Relaxed point defects in Ba3Ta4O12F2 (R-3m)

Each is one defect in a periodic cell, named by the atoms that it adds and removes. Nearby atoms may have rearranged, and its site needn't be the most stable one. Unless it was free, the lattice is the bulk crystal's, which may come from another functional.

F in place of one Ta atom (Ba12F9O48Ta15, charge -4), loosely relaxed in r2SCAN:
84
Lattice="0 8.8138 6.1054 7.6329 -4.4069 6.1054 7.6329 4.4069 -6.1054" pbc="T T T"
F 7.676 4.403 -4.143
Ba 9.57 5.513 -2.982
O 5.259 3.039 -1.974
O 10.034 3.013 -1.948
O 7.634 7.178 -1.95
O 6.262 5.171 -0.363
O 8.977 5.177 -0.351
O 7.602 2.828 -0.318
Ta 5.702 3.301 -0.116
Ta 3.823 -0.006 0.015
Ta 1.899 3.297 0.021
Ta 13.354 3.309 0.001
Ta 9.533 9.918 0.016
Ta 9.546 3.307 0.096
Ta 7.639 6.604 0.094
O 5.174 1.414 0.347
O 10.087 1.361 0.296
O 11.501 3.798 0.272
O 6.227 8.052 0.298
O 9.034 8.06 0.285
O 2.448 1.407 0.429
O 12.816 1.407 0.414
O 3.814 3.752 0.366
O 7.622 10.397 0.428
O 11.472 -0.555 1.944
F 7.656 0.022 1.894
O 9.448 3.392 1.903
O 5.838 3.488 1.94
O 13.84 3.555 1.94
O 7.648 6.441 1.896
F 3.81 6.615 1.891
F 11.454 6.616 1.861
O 5.252 10.202 1.947
O 9.998 10.212 1.946
O 3.806 -0.54 1.951
O 1.424 3.553 1.955
F 7.14 3.989 2.287
Ba 13.378 1.127 3.042
Ba 5.752 1.092 3.088
Ba 9.557 1.127 3.089
Ba 11.438 4.424 3.063
Ta 15.254 4.411 3.061
Ba 3.752 4.452 3.133
Ba 5.746 7.675 3.066
Ba 9.534 7.68 3.054
Ba 7.662 10.997 3.076
O 5.281 -1.402 4.161
O 10.031 -1.397 4.185
F 3.85 2.215 4.22
F 11.503 2.206 4.228
O 7.643 2.407 4.221
O 1.401 5.282 4.179
O 13.837 5.262 4.172
O 5.904 5.373 4.205
O 9.286 5.356 4.183
F 7.64 8.824 4.231
O 3.808 9.38 4.181
O 11.48 9.352 4.166
O 7.652 -1.595 5.699
O 2.447 7.421 5.702
O 12.819 7.398 5.698
O 6.254 0.743 5.801
O 9.051 0.748 5.818
O 3.763 5.038 5.803
O 11.473 5.028 5.786
O 5.174 7.446 5.801
O 10.096 7.418 5.786
Ta 7.645 2.226 6.026
Ta 5.746 5.49 6.009
Ta 9.499 5.484 5.973
Ta 13.342 5.497 6.107
Ta 11.436 8.807 6.1
O 6.273 3.616 6.47
O 8.999 3.616 6.486
O 7.627 5.981 6.466
O 7.634 1.629 8.064
O 5.228 5.791 8.056
O 10.014 5.786 8.063
Ba 5.719 3.301 9.109
Ba 9.537 3.307 9.121
Ba 7.629 6.63 9.1
Ta 11.394 6.579 9.106
Ta 3.824 6.603 9.162
F 7.623 4.427 10.245

F in place of one Ta atom (Ba12F9O48Ta15, charge -6), loosely relaxed in r2SCAN:
84
Lattice="0 8.8138 6.1054 7.6329 -4.4069 6.1054 7.6329 4.4069 -6.1054" pbc="T T T"
F 7.829 4.521 -4.022
Ta 3.818 2.204 -3.044
Ba 7.626 2.26 -2.966
Ba 5.769 5.47 -2.959
O 5.199 3.002 -1.903
O 10.07 3.059 -1.936
O 7.68 7.187 -1.929
O 7.626 2.823 -0.373
O 9.014 5.205 -0.37
O 6.256 5.178 -0.348
Ta 11.445 0.013 0.014
O 5.367 1.225 0.001
Ta 13.323 3.312 0.034
O 3.744 4.029 0.003
Ta 5.731 9.899 0.014
Ta 9.529 9.877 0.037
Ta 9.412 3.302 0.074
Ta 7.567 6.493 0.083
Ta 5.479 3.156 0.229
O 2.494 1.436 0.311
O 10.112 1.375 0.316
O 11.521 3.787 0.329
O 6.248 8.065 0.322
O 9.038 8.079 0.336
O 12.866 1.398 0.429
O 7.644 10.438 0.424
O 4.452 2.576 1.797
F 6.555 3.718 1.769
O 3.84 -0.539 1.912
O 11.496 -0.531 1.949
F 7.67 0.08 1.905
O 9.357 3.434 1.891
O 1.45 3.592 1.913
O 7.654 6.379 1.899
F 3.913 6.602 1.906
F 11.565 6.671 1.887
O 5.287 10.219 1.949
O 13.864 3.536 1.97
O 9.998 10.238 1.969
Ba 7.649 -2.147 2.979
Ba 11.425 4.455 3.006
Ba 1.973 7.695 2.98
Ba 9.579 7.663 3.008
Ta 3.827 -2.181 3.062
Ba 9.565 1.194 3.094
Ba 2.175 1.254 3.118
Ta 0.023 4.399 3.061
Ba 5.818 7.689 3.102
Ba 5.807 1.133 3.206
Ba 3.871 4.463 3.205
O 9.964 -1.395 4.109
O 3.774 9.327 4.11
O 5.28 -1.378 4.185
F 11.526 2.279 4.183
O 1.444 5.257 4.189
O 13.864 5.262 4.174
O 6.005 5.35 4.247
O 9.336 5.388 4.201
F 7.745 8.842 4.181
O 11.495 9.375 4.173
O 7.644 2.53 4.252
F 3.941 2.275 4.549
O 7.659 -1.567 5.673
O 2.477 7.412 5.675
O 12.836 7.409 5.703
O 9.003 0.785 5.773
O 11.505 5.03 5.785
O 5.181 7.401 5.773
O 10.116 7.444 5.79
O 6.269 0.766 5.863
O 3.797 5.039 5.857
Ta 7.639 2.248 6.048
Ta 5.761 5.495 6.045
Ta 9.534 5.504 6.004
Ta 9.526 -1.073 6.065
Ta 3.825 8.789 6.068
O 6.294 3.633 6.547
O 9.027 3.63 6.499
O 7.657 5.999 6.486
O 10.048 5.8 8.036
O 7.666 1.646 8.095
O 5.26 5.813 8.092
Ba 5.79 3.342 9.194
F 7.74 4.464 10.251

F in place of one Ta atom (Ba12F9O48Ta15, charge +3, atomic moments summing to 0.9 μB), loosely relaxed in r2SCAN:
84
Lattice="0 8.8138 6.1054 7.6329 -4.4069 6.1054 7.6329 4.4069 -6.1054" pbc="T T T"
F 7.707 3.809 -3.979
Ba 5.924 5.397 -3.326
Ta 3.847 2.146 -2.969
O 7.75 7.214 -1.968
O 10.035 2.988 -1.884
O 5.218 3.129 -1.862
O 6.262 5.398 -0.52
O 8.986 5.175 -0.447
O 7.603 3.02 -0.32
Ta 7.666 6.682 -0.073
Ta 11.474 0.112 -0.013
Ta 9.669 3.422 0.009
Ta 5.617 3.717 -0.032
O 6.687 1.915 0.053
Ta 2.077 3.411 0.067
Ta 9.27 9.862 0.11
O 10.08 1.48 0.347
O 12.839 1.496 0.308
O 3.845 4.174 0.365
O 9.147 8.015 0.352
O 6.394 8.073 0.356
O 11.464 3.903 0.458
O 7.597 10.429 0.505
F 3.296 1.897 0.849
O 11.479 -0.521 1.841
O 9.066 3.599 1.931
O 13.875 3.635 1.914
O 1.503 3.714 1.949
O 6.131 3.752 1.913
O 7.678 6.049 1.85
O 10.026 10.16 1.882
O 5.296 10.255 1.911
O 3.832 -0.669 1.962
F 7.645 -0.512 2.105
F 3.824 6.185 2.119
F 11.407 6.323 2.065
Ba 5.74 0.964 2.523
Ba 1.891 0.926 2.804
Ba 5.643 7.655 2.839
Ba 9.464 0.963 2.911
Ta 3.836 -2.153 3.011
Ta 7.66 4.44 3.024
Ba 13.295 7.614 3.03
Ba 9.579 7.653 3.065
Ba 11.469 4.145 3.277
Ba 3.817 4.067 3.36
Ba 7.582 10.603 3.496
F 11.542 1.78 4.007
O 3.902 9.363 3.994
F 3.92 1.687 4.091
O 7.606 2.767 4.122
O 5.28 -1.391 4.193
O 9.044 5.232 4.208
O 13.88 5.234 4.212
O 11.467 9.308 4.153
O 10.067 -1.389 4.28
O 1.461 5.321 4.259
O 6.229 5.296 4.26
F 7.486 8.197 4.381
O 3.776 7.181 5.452
O 6.349 0.767 5.635
O 3.904 5.746 5.633
O 9.09 0.827 5.681
O 10.119 7.393 5.693
O 12.813 7.399 5.694
O 2.554 7.535 5.749
O 7.685 -1.427 5.79
O 11.468 4.983 5.797
Ta 7.791 2.161 6.004
Ta 5.628 -0.94 6.076
Ta 9.632 5.615 6.123
Ta 13.289 5.614 6.121
O 8.446 -2.617 6.21
Ta 6.036 5.327 6.216
O 8.974 3.63 6.424
O 6.213 3.537 6.47
O 7.697 5.986 6.617
O 7.656 1.65 7.959
O 5.289 5.747 7.97
O 10.023 5.836 8.023
Ba 9.658 3.277 8.953
Ta 7.642 0.059 9.129
Ba 7.68 6.242 9.536
F 7.73 3.843 10.369

F in place of one Ta atom (Ba12F9O48Ta15, charge +1, atomic moments summing to 0.8 μB), loosely relaxed in r2SCAN:
84
Lattice="0 8.8138 6.1054 7.6329 -4.4069 6.1054 7.6329 4.4069 -6.1054" pbc="T T T"
F 7.401 4.813 -4.062
Ba 7.613 2.449 -3.269
Ta 7.673 8.721 -3.065
O 9.982 2.9 -1.944
O 5.253 2.993 -1.9
O 7.687 7.128 -1.903
O 7.598 2.84 -0.407
O 9.022 5.137 -0.402
O 6.273 5.239 -0.386
Ta 5.826 3.448 -0.062
Ta 9.639 3.16 -0.048
Ta 7.778 6.53 0.021
Ta 5.795 9.771 0.005
Ta 9.509 9.753 0.033
O 3.838 4.071 0.216
O 11.478 3.685 0.295
O 7.683 10.318 0.33
O 10.091 1.339 0.368
O 12.852 1.338 0.423
O 9.096 7.925 0.423
O 6.367 7.975 0.438
O 3.23 1.647 0.569
O 4.553 1.661 0.617
O 1.488 3.542 1.848
O 11.453 -0.568 1.937
F 7.371 0.412 1.893
O 6.189 3.522 1.891
O 9.051 3.536 1.882
O 13.879 3.523 1.921
O 7.65 5.988 1.935
F 3.762 6.909 1.939
O 10.019 10.084 1.91
O 5.297 10.157 1.882
F 11.349 6.998 1.984
O 3.886 -0.644 2.144
Ba 11.47 4.641 2.741
Ba 7.622 -1.95 2.762
Ba 3.815 4.581 2.841
Ba 9.491 1.08 2.948
Ba 1.951 1.007 2.963
Ta 7.666 4.323 3.044
Ta 3.853 10.872 3.09
Ba 13.089 1.245 3.233
Ba 5.737 7.715 3.219
Ba 13.414 7.705 3.183
Ba 1.848 7.814 3.244
Ba 5.49 1.132 3.302
Ba 9.395 7.798 3.294
O 3.859 9.321 4.043
F 11.129 2.57 4.058
F 7.492 9.173 4.109
O 5.336 -1.536 4.202
O 10.029 -1.426 4.172
F 3.564 2.499 4.173
O 7.619 2.716 4.199
O 6.175 5.082 4.166
O 13.886 5.148 4.163
O 1.447 5.157 4.182
O 9.077 5.163 4.165
O 11.472 9.264 4.251
O 3.813 5.339 5.541
O 7.749 -1.607 5.714
O 9.062 0.852 5.652
O 11.527 4.887 5.66
O 12.851 7.288 5.744
O 6.337 0.7 5.762
O 10.104 7.269 5.76
O 2.373 7.361 5.851
Ta 9.648 -0.891 6.008
Ta 5.87 -1.298 6.068
Ta 7.619 2.139 6.134
Ta 5.646 5.213 6.093
Ta 9.759 5.354 6.065
O 6.726 6.939 6.058
Ta 11.535 8.693 6.135
O 7.609 5.79 6.446
O 6.135 3.43 6.478
O 8.9 3.628 6.539
F 1.411 8.245 6.506
O 7.681 1.588 8.031
O 5.212 5.628 7.965
O 10.032 5.74 7.981
Ta 3.836 6.579 9.098
F 7.558 4.766 10.146

F in place of one Ta atom (Ba12F9O48Ta15, charge -1, atomic moments summing to 0.9 μB), loosely relaxed in r2SCAN:
84
Lattice="0 8.8138 6.1054 7.6329 -4.4069 6.1054 7.6329 4.4069 -6.1054" pbc="T T T"
F 7.717 4.945 -4.183
Ba 7.642 2.527 -3.429
O 5.245 2.997 -1.985
O 10.015 2.994 -1.973
O 7.619 7.123 -1.943
O 7.722 2.864 -0.602
O 6.203 5.185 -0.403
O 9.002 5.185 -0.422
Ta 5.909 3.099 -0.109
Ta 13.272 3.145 -0.067
Ta 9.572 3.233 -0.061
Ta 7.566 6.455 -0.006
Ta 9.467 9.704 -0.043
Ta 5.71 9.739 0.061
O 5.627 1.386 0.341
O 11.465 3.798 0.281
O 9.018 7.922 0.342
O 7.628 10.322 0.276
O 10.061 1.427 0.378
O 12.768 1.359 0.38
O 3.809 3.513 0.39
O 6.283 7.965 0.355
O 3.147 2.194 0.631
O 11.351 -0.485 1.923
O 13.799 3.548 1.868
O 1.34 3.594 1.855
O 6.217 3.584 1.853
O 9.036 3.579 1.857
O 7.621 5.984 1.901
O 9.932 10.121 1.853
O 5.208 10.171 1.924
O 3.878 -0.687 2.011
F 7.754 0.214 1.965
F 11.424 6.896 2.015
F 4.358 7.129 2.647
Ba 11.448 4.58 2.849
Ba 3.892 4.708 2.789
Ba 5.648 1.054 2.932
Ta 15.22 4.326 3.032
Ta 7.573 4.378 3.033
Ba 13.26 1.132 3.084
Ba 2.132 1.191 3.11
Ba 9.637 1.245 3.097
Ba 9.332 7.734 3.093
Ba 13.436 7.689 3.282
F 7.641 9.251 3.956
O 5.259 -1.53 4.149
O 9.9 -1.239 4.118
F 3.984 2.587 4.075
O 1.426 5.157 4.119
O 9.066 5.179 4.123
O 3.369 9.616 4.14
F 11.514 2.481 4.2
O 7.608 2.719 4.175
O 6.203 5.117 4.235
O 13.808 5.161 4.18
O 11.348 9.28 4.237
Ba 5.449 8.349 4.601
O 6.36 0.652 5.627
O 3.805 5.218 5.58
O 7.608 -1.724 5.662
O 11.469 4.918 5.664
O 2.466 7.297 5.674
O 9.987 7.3 5.693
O 9.094 0.804 5.756
O 12.744 7.326 5.791
Ta 9.318 -1.059 5.971
Ta 9.629 5.343 6.025
Ta 7.562 2.095 6.086
Ta 11.366 8.68 6.072
Ta 5.658 5.178 6.183
O 9.056 3.474 6.423
F 1.6 8.259 6.353
O 6.161 3.349 6.545
O 6.236 6.981 6.464
O 7.675 5.461 6.57
O 10.011 5.791 7.899
O 7.614 1.597 8.018
O 5.077 5.423 8.074
Ba 7.576 6.708 8.894
Ta 3.763 6.564 9.035
Ba 9.587 3.333 9.097
Ta 11.37 6.588 9.132
F 7.752 4.578 10.171

F in place of one Ta atom (Ba12F9O48Ta15, charge -3, atomic moments summing to 0.8 μB), loosely relaxed in r2SCAN:
84
Lattice="0 8.8138 6.1054 7.6329 -4.4069 6.1054 7.6329 4.4069 -6.1054" pbc="T T T"
F 7.687 4.567 -4.212
Ba 7.639 2.322 -3.151
O 5.236 3.049 -1.972
O 9.993 2.991 -1.889
O 7.611 7.179 -1.912
O 7.674 2.904 -0.457
O 6.245 5.226 -0.435
O 8.995 5.216 -0.342
Ta 11.388 -0.008 0.014
Ta 5.725 3.161 -0.035
Ta 9.505 3.329 -0.01
Ta 13.304 3.279 0.002
Ta 7.491 6.553 0.014
Ta 9.49 9.714 0.042
O 10.088 1.448 0.416
O 12.808 1.423 0.4
O 5.515 1.453 0.36
O 3.819 3.78 0.38
O 11.465 3.804 0.375
O 8.988 7.934 0.413
O 6.232 8.013 0.389
O 7.608 10.291 0.432
O 2.729 1.852 0.678
O 11.414 -0.513 1.916
F 7.803 -0.045 1.899
O 6.211 3.62 1.903
O 9.054 3.59 1.936
O 13.812 3.588 1.941
O 1.37 3.696 1.938
F 11.51 6.656 1.946
O 5.251 10.233 1.925
O 10.007 10.206 1.885
O 7.59 6.07 1.953
F 4.098 6.561 1.958
O 3.833 -0.542 2.199
Ba 5.76 1.005 2.852
Ta 3.817 -2.148 3.02
Ba 13.342 1.089 3.035
Ba 3.82 4.371 3.047
Ta 7.576 4.405 3.05
Ba 11.435 4.445 3.05
Ba 1.997 1.121 3.105
Ba 9.586 1.152 3.089
Ta 15.241 4.417 3.064
Ba 9.553 7.705 3.057
Ba 13.404 7.746 3.141
Ta 3.776 10.955 3.117
Ba 5.759 7.849 3.337
O 3.736 9.367 3.978
O 9.044 5.26 4.144
O 5.302 -1.462 4.215
O 9.965 -1.337 4.171
F 3.983 2.181 4.189
F 11.508 2.265 4.212
O 7.616 2.744 4.155
O 6.186 5.148 4.196
O 1.434 5.165 4.193
O 13.81 5.253 4.192
F 7.791 8.991 4.175
O 11.422 9.334 4.212
O 2.103 7.19 5.351
O 6.308 0.736 5.692
O 9.042 0.868 5.748
O 11.434 5.034 5.721
O 5.333 7.253 5.732
O 10.064 7.4 5.692
O 7.658 -1.625 5.76
O 3.771 4.952 5.757
O 12.807 7.394 5.753
Ta 9.454 -1.011 6.075
Ta 7.543 2.219 6.094
Ta 5.641 5.549 6.131
Ta 9.477 5.505 6.091
Ta 13.305 5.502 6.139
F 2.231 8.283 6.283
O 9.009 3.608 6.398
O 6.269 3.538 6.541
O 7.634 5.912 6.518
O 7.611 1.661 8.046
O 9.982 5.832 7.972
O 5.236 5.728 8.082
Ba 9.687 3.276 8.936
Ba 7.631 6.599 9.152
F 7.802 4.375 10.179

F in place of one Ta atom (Ba12F9O48Ta15, charge -5, atomic moments summing to 0.9 μB), loosely relaxed in r2SCAN:
84
Lattice="0 8.8138 6.1054 7.6329 -4.4069 6.1054 7.6329 4.4069 -6.1054" pbc="T T T"
F 7.806 4.535 -4.063
Ta 3.817 2.21 -3.05
Ba 7.661 2.273 -3.022
Ba 5.772 5.493 -2.981
Ta 7.636 8.806 -3.034
O 10.079 3.061 -1.951
O 5.226 3.038 -1.896
O 7.656 7.184 -1.924
O 7.633 2.829 -0.413
O 9.004 5.203 -0.382
O 6.259 5.141 -0.313
Ta 11.452 0.014 0.007
O 5.401 1.224 0.024
Ta 13.3 3.333 0.025
Ta 5.734 9.903 0.022
Ta 9.538 9.859 0.032
Ta 5.631 3.127 0.125
Ta 9.453 3.314 0.071
Ta 7.567 6.502 0.098
O 3.789 3.941 0.178
O 2.475 1.403 0.307
O 10.109 1.383 0.307
O 11.499 3.815 0.307
O 6.25 8.061 0.33
O 9.033 8.065 0.338
O 12.846 1.424 0.429
O 7.649 10.426 0.418
O 4.34 2.653 1.686
F 6.581 3.486 1.815
O 3.858 -0.517 1.918
F 7.582 0.13 1.943
O 9.358 3.442 1.878
O 1.424 3.561 1.925
O 7.657 6.358 1.907
F 11.57 6.607 1.892
F 3.901 6.725 1.898
O 11.503 -0.529 1.952
O 13.85 3.556 1.958
O 5.292 10.23 1.958
O 10.018 10.237 1.955
Ba 7.639 -2.119 2.954
Ba 9.602 7.649 3.003
Ta 3.844 -2.18 3.055
Ba 2.129 1.236 3.132
Ba 9.556 1.179 3.064
Ba 11.416 4.413 3.056
Ba 5.844 7.705 3.129
Ba 5.74 1.242 3.232
Ba 3.84 4.572 3.15
O 3.801 9.349 4.131
O 10.001 -1.376 4.154
O 5.29 -1.345 4.171
F 11.507 2.215 4.221
O 1.438 5.254 4.189
O 6 5.331 4.231
O 13.855 5.26 4.181
O 9.33 5.386 4.211
F 7.782 8.872 4.179
O 11.507 9.384 4.174
O 7.679 2.504 4.259
F 3.877 2.387 4.485
O 7.643 -1.602 5.685
O 2.49 7.406 5.677
O 12.838 7.411 5.711
O 9.043 0.746 5.788
O 6.287 0.76 5.835
O 3.797 5.026 5.842
O 11.505 5.036 5.797
O 5.183 7.384 5.773
O 10.117 7.447 5.799
Ta 5.765 5.461 6.032
Ta 9.537 5.509 6.007
Ta 9.456 -1.143 6.087
Ta 7.687 2.236 6.058
Ta 3.835 8.763 6.076
O 6.31 3.608 6.53
O 9.043 3.628 6.51
O 7.656 5.986 6.485
O 7.677 1.637 8.094
O 5.264 5.806 8.08
O 10.049 5.823 8.06
Ba 9.573 3.327 9.123
Ba 5.782 3.328 9.179
F 7.696 4.505 10.248

O in place of one Ba atom (Ba11F8O49Ta16, charge +2), loosely relaxed in r2SCAN:
84
Lattice="0 8.8138 6.1054 7.6329 -4.4069 6.1054 7.6329 4.4069 -6.1054" pbc="T T T"
F 7.399 4.787 -4.114
Ba 7.568 2.438 -3.334
Ta 7.67 8.786 -3.021
O 9.979 2.972 -1.986
O 5.228 3.044 -1.902
O 7.689 7.143 -1.885
O 7.539 2.63 -0.483
O 8.933 5.015 -0.403
O 6.299 5.147 -0.338
Ta 9.302 3.048 -0.249
Ta 2.01 3.273 0.028
Ta 5.67 3.275 0.011
Ta 7.675 6.574 0.036
Ta 5.726 9.806 -0.046
Ta 9.572 9.86 0.023
O 2.505 1.411 0.403
O 5.157 1.424 0.433
O 10.054 1.413 0.388
O 12.728 1.515 0.439
O 3.845 3.821 0.41
O 6.295 7.953 0.374
O 9.026 7.967 0.4
O 7.66 10.308 0.352
O 11.165 3.87 0.749
F 11.213 6.307 1.775
O 6.365 3.546 1.901
O 1.473 3.558 1.922
O 13.962 3.552 1.899
O 9.317 3.696 1.872
O 10.658 4.153 1.914
O 5.253 10.171 1.917
O 10.072 10.162 1.938
O 3.86 -0.608 1.958
O 11.493 -0.567 1.951
F 7.746 0.165 2.027
O 7.671 6.01 1.956
F 3.784 6.698 2.038
Ba 13.121 7.387 2.916
Ba 1.903 1.084 3.033
Ta 3.844 10.98 3.049
Ba 5.721 1.1 3.114
Ba 3.822 4.442 3.071
Ba 9.595 7.639 3.105
Ba 5.776 7.762 3.101
Ba 9.69 1.157 3.186
Ta 7.575 4.471 3.197
Ba 13.137 1.379 3.276
F 11.3 2.961 3.729
F 7.729 9.047 3.944
O 10.073 -1.384 4.205
F 3.777 2.227 4.194
O 7.693 2.757 4.18
O 1.483 5.199 4.19
O 6.179 5.226 4.187
O 9.014 5.236 4.225
O 13.918 5.173 4.203
O 3.845 9.362 4.217
O 11.477 9.352 4.22
O 5.184 -1.377 4.282
O 7.72 -1.715 5.682
O 9.014 0.737 5.745
O 12.852 7.366 5.749
O 6.317 0.713 5.753
O 3.851 5.014 5.762
O 11.47 5.027 5.792
O 2.465 7.378 5.779
O 5.216 7.368 5.768
O 10.142 7.373 5.778
Ta 6.012 -1.204 6.13
Ta 7.686 2.172 6.138
Ta 9.602 5.435 6.104
Ta 3.849 8.743 6.133
Ta 11.548 8.725 6.136
Ta 5.75 5.464 6.176
O 6.285 3.571 6.46
O 9.021 3.582 6.504
O 7.639 5.93 6.484
O 7.659 1.615 8.041
O 5.275 5.732 8.069
O 10.034 5.776 8.052
Ba 7.671 6.663 9.069
Ta 3.886 6.533 9.167
Ba 9.443 3.346 9.27
F 7.316 4.392 10.023

O in place of one Ba atom (Ba11F8O49Ta16, charge -2), loosely relaxed in r2SCAN:
84
Lattice="0 8.8138 6.1054 7.6329 -4.4069 6.1054 7.6329 4.4069 -6.1054" pbc="T T T"
F 7.493 4.625 -4.021
Ba 7.596 2.306 -3.164
Ta 11.453 2.162 -2.996
Ba 9.56 5.498 -2.988
Ta 7.67 8.776 -3.025
O 5.213 3.044 -1.919
O 9.969 2.973 -1.932
O 7.675 7.155 -1.866
O 7.557 2.744 -0.432
O 8.907 5.131 -0.38
O 6.232 5.18 -0.339
Ta 9.354 3.158 0.005
Ta 5.628 3.311 0.017
O 11.337 3.917 0.013
Ta 7.653 6.554 0.032
Ta 5.708 9.809 -0.024
Ta 9.546 9.864 0.033
Ta 13.316 3.291 0.087
O 2.439 1.398 0.402
O 5.151 1.407 0.413
O 10.085 1.424 0.415
O 12.788 1.414 0.357
O 3.803 3.786 0.375
O 6.253 7.99 0.42
O 8.972 8.001 0.406
O 7.63 10.353 0.385
O 11.907 3.858 1.362
F 11.313 6.609 1.633
O 14.177 3.433 1.901
O 8.943 3.544 1.879
O 6.179 3.567 1.936
O 5.236 10.184 1.945
O 10.026 10.166 1.94
O 3.81 -0.58 1.958
O 11.455 -0.554 1.951
O 1.545 3.58 1.965
O 7.619 6.038 1.966
F 3.778 6.712 1.997
F 7.844 0.145 2.117
Ba 7.624 -2.165 3.027
Ba 13.138 7.414 2.951
Ba 5.762 1.065 3.065
Ta 7.64 4.387 3.082
Ba 3.835 4.469 3.052
Ba 9.625 7.54 3.051
Ba 5.747 7.731 3.114
Ba 9.768 1.351 3.215
Ba 13.176 1.361 3.186
F 7.731 8.885 4.042
O 5.253 -1.42 4.171
O 10.033 -1.382 4.205
F 3.871 2.247 4.152
O 7.632 2.743 4.206
O 1.487 5.227 4.199
O 6.19 5.214 4.196
O 8.988 5.201 4.231
O 13.908 5.175 4.217
O 11.43 9.332 4.203
O 3.809 9.367 4.209
F 11.475 2.716 4.25
O 7.639 -1.587 5.722
O 6.286 0.767 5.745
O 3.815 5.029 5.746
O 12.802 7.363 5.738
O 9 0.776 5.76
O 11.442 5.036 5.83
O 2.431 7.394 5.766
O 5.174 7.388 5.761
O 10.09 7.37 5.758
Ta 9.474 -1.147 6.123
Ta 7.624 2.16 6.134
Ta 9.576 5.435 6.101
Ta 5.741 5.47 6.145
Ta 11.483 8.737 6.12
Ta 3.803 8.775 6.136
O 6.269 3.59 6.496
O 8.982 3.599 6.526
O 7.613 5.962 6.509
O 5.214 5.746 8.046
O 7.64 1.624 8.064
O 10.005 5.782 8.064
Ba 9.454 3.335 9.24
Ta 11.44 6.605 9.16
F 7.371 4.375 10.085

O in place of one Ba atom (Ba11F8O49Ta16, charge -4), loosely relaxed in r2SCAN:
84
Lattice="0 8.8138 6.1054 7.6329 -4.4069 6.1054 7.6329 4.4069 -6.1054" pbc="T T T"
F 7.401 4.43 -4.08
Ba 9.455 5.424 -3.168
O 10.012 3.006 -1.969
O 7.674 7.148 -1.977
O 5.23 3.073 -1.928
O 7.621 2.829 -0.416
O 6.262 5.212 -0.39
O 8.984 5.188 -0.446
Ta 11.465 -0.011 0.019
Ta 5.728 3.348 -0.013
Ta 9.563 3.323 0.002
Ta 13.318 3.343 0.001
Ta 7.688 6.645 -0.035
Ta 9.471 9.964 -0.016
O 2.449 1.412 0.341
O 5.181 1.411 0.345
O 11.449 3.786 0.255
O 6.305 8.011 0.296
O 9.035 8 0.333
O 10.093 1.454 0.376
O 12.809 1.459 0.372
O 3.819 3.766 0.361
O 7.635 10.337 0.35
F 11.43 6.463 1.548
O 3.815 -0.585 1.877
O 1.462 3.559 1.917
O 6.178 3.563 1.92
O 8.98 3.603 1.862
O 13.926 3.604 1.855
O 7.635 6.059 1.894
O 10.014 10.185 1.913
O 5.278 10.32 1.922
O 11.455 -0.457 1.966
F 7.845 0.014 2.019
F 3.805 6.259 1.98
Ba 5.807 1.022 2.945
Ba 5.627 7.69 2.877
Ta 11.454 -2.144 3.006
Ta 7.644 4.429 3.045
Ba 9.741 7.422 2.997
Ba 13.144 7.402 2.979
Ba 7.61 10.971 3.022
Ta 11.447 10.976 3.04
Ba 9.692 1.323 3.133
Ba 13.197 1.344 3.146
Ba 3.815 4.175 3.256
F 7.705 8.634 3.867
F 11.433 2.773 4.023
O 5.251 -1.4 4.134
F 3.812 1.863 4.138
O 7.602 2.742 4.128
O 1.476 5.238 4.127
O 6.156 5.235 4.128
O 3.817 9.394 4.128
O 10.037 -1.333 4.172
O 8.934 5.194 4.227
O 13.97 5.187 4.215
O 11.449 9.349 4.175
O 11.467 5.634 4.743
O 7.652 -1.575 5.683
O 6.29 0.785 5.657
O 9.01 0.808 5.715
O 3.8 5.079 5.719
O 2.423 7.439 5.682
O 5.188 7.431 5.674
O 10.082 7.425 5.83
O 12.831 7.432 5.828
Ta 9.913 5.399 5.987
Ta 13.043 5.396 5.994
Ta 3.819 8.818 6.05
Ta 9.522 -1.07 6.084
Ta 7.6 2.245 6.069
Ta 5.795 5.549 6.09
O 6.23 3.589 6.431
O 8.965 3.618 6.407
O 7.594 5.951 6.469
O 11.467 4.414 6.716
O 7.636 1.653 7.996
O 5.23 5.765 8.017
O 9.998 5.911 8.021
Ba 9.627 3.293 8.992
Ta 7.632 0.019 9.144
Ba 7.65 6.554 9.12
F 7.537 4.219 9.971
